Relaxed surfaces of Hf4TiN5 (R-3m)

Miller indices refer to the conventional cell with roughly a = 3.2 Å, c = 38.7 Å. A slab's termination, or an adsorbate's site, needn't be the most stable one. Unless it was free, the lattice is the bulk crystal's, which may come from another functional.

A (1 0 -1 10) slab (20 Hf, 25 N and 5 Ti atoms), relaxed in r2SCAN:
50
Lattice="3.1693 0 0 0 15.7972 0 0 0 24.0714" pbc="T T F"
N 1.585 1.569 7.432
N 1.585 14.143 7.4
N 1.585 4.761 7.517
N 1.585 10.931 7.5
Hf 0 3.197 7.637
N 1.585 7.791 7.598
Hf 0 12.549 7.64
Hf 0 15.747 7.626
Hf 0 9.317 7.708
Ti 0 6.293 7.798
Hf 1.585 14.143 9.747
Hf 1.585 1.548 9.763
N 0 3.16 9.791
Hf 1.585 4.77 9.784
N 0 6.344 9.834
Ti 1.585 7.843 9.837
N 0 9.359 9.834
Hf 1.585 10.936 9.83
N 0 12.533 9.801
N 0 15.749 9.791
N 1.585 1.54 12.036
Hf 0 3.135 12.047
Hf 0 6.359 12.02
N 1.585 7.933 12.02
Ti 0 9.439 12.036
N 1.585 14.132 12.019
Hf 0 15.743 12.025
N 1.585 4.746 12.053
N 1.585 10.945 12.051
Hf 0 12.519 12.052
Hf 1.585 7.942 14.242
N 0 9.519 14.237
Ti 1.585 11.035 14.234
N 0 12.534 14.237
Hf 1.585 1.533 14.308
N 0 3.129 14.28
Hf 1.585 4.735 14.324
N 0 6.345 14.27
Hf 1.585 14.108 14.287
N 0 15.718 14.281
Ti 0 12.584 16.273
Hf 0 3.131 16.445
Hf 0 6.329 16.431
Hf 0 9.561 16.364
Hf 0 15.681 16.434
N 1.585 11.086 16.473
N 1.585 1.512 16.64
N 1.585 7.946 16.572
N 1.585 14.116 16.554
N 1.585 4.735 16.672

A (10-17) slab (40 Hf, 50 N and 10 Ti atoms), relaxed in r2SCAN:
100
Lattice="6.3385 0 0 -1.5846 14.3828 0 0 0 27.2878" pbc="T T F"
N 1.586 3.273 7.498
Hf 0.031 4.59 7.777
Hf 3.142 4.59 7.776
N 1.584 6.192 7.929
N 4.754 6.225 7.927
Hf -0.009 7.748 8.36
Hf 3.18 7.746 8.361
N 1.585 9.275 8.513
N 4.754 9.28 8.501
Ti 0.002 10.727 9.01
Ti 3.172 10.729 9.013
N 1.586 12.195 9.026
N 4.754 12.199 9.025
Hf 3.17 13.676 9.344
N 0.001 0.891 9.404
N 3.17 0.891 9.4
Hf 1.587 2.437 9.404
Hf 0.002 13.67 9.353
Hf 4.754 2.45 9.62
N 0.016 4.11 9.832
N 3.155 4.111 9.832
Hf 1.585 5.713 10.205
Hf 4.755 5.712 10.203
N 0.007 7.325 10.423
N 3.165 7.327 10.426
Hf 1.582 8.914 10.75
Hf 4.757 8.904 10.753
N 0 10.456 11.013
N 3.171 10.455 11
Ti 1.586 11.926 11.266
Ti 4.755 11.916 11.263
N -0.001 13.422 11.458
N 3.172 13.431 11.452
Hf 0.002 0.609 11.688
Hf 3.169 0.611 11.687
N 1.584 2.19 11.838
N 4.756 2.188 11.863
Hf -0.001 3.779 12.049
Hf 3.172 3.778 12.052
N 4.752 5.34 12.449
N 1.587 5.345 12.451
Hf -0.008 6.936 12.635
Hf 3.178 6.938 12.629
N 1.588 8.51 12.995
N 4.75 8.515 13
Hf 3.17 10.121 13.149
Hf 0 10.123 13.169
N 1.588 11.667 13.417
N 4.75 11.67 13.417
Ti 0.005 13.17 13.633
Ti 3.165 13.152 13.655
N 0.004 0.269 13.871
N 3.166 0.271 13.871
Hf 1.584 1.818 14.139
Hf 4.754 1.816 14.119
N 0.004 3.423 14.288
N 3.166 3.428 14.293
Hf 1.576 5.001 14.659
Hf 4.762 5.002 14.653
N 0.002 6.598 14.839
N 3.167 6.593 14.837
Hf 1.582 8.161 15.235
Hf 4.755 8.16 15.239
N 3.17 9.749 15.45
N -0.002 9.751 15.425
Hf 1.585 11.328 15.601
Hf 4.752 11.33 15.6
N -0.003 12.891 15.836
N 3.17 12.9 15.829
Ti -0.001 0.023 16.025
Ti 3.168 0.013 16.022
N 1.583 1.483 16.288
N 4.754 1.482 16.275
Hf -0.003 3.035 16.535
Hf 3.172 3.024 16.538
N 1.589 4.612 16.862
N 4.747 4.613 16.865
Hf -0.001 6.226 17.084
Hf 3.169 6.225 17.083
N 1.599 7.827 17.456
N 4.737 7.828 17.456
Hf 0 9.489 17.668
Hf 3.167 9.502 17.884
N 1.584 11.048 17.888
N 4.753 11.047 17.884
Hf -0.001 12.645 17.944
Hf 3.167 12.651 17.934
Ti 1.582 1.21 18.275
Ti 4.752 1.211 18.278
N 1.584 14.127 18.262
N 4.754 14.123 18.263
N 0 2.658 18.787
N 3.169 2.664 18.775
Hf 1.574 4.192 18.927
Hf 4.763 4.19 18.928
N 0 5.713 19.361
N 3.169 5.746 19.358
Hf 1.612 7.348 19.512
Hf 4.723 7.348 19.511
N 3.168 8.666 19.79
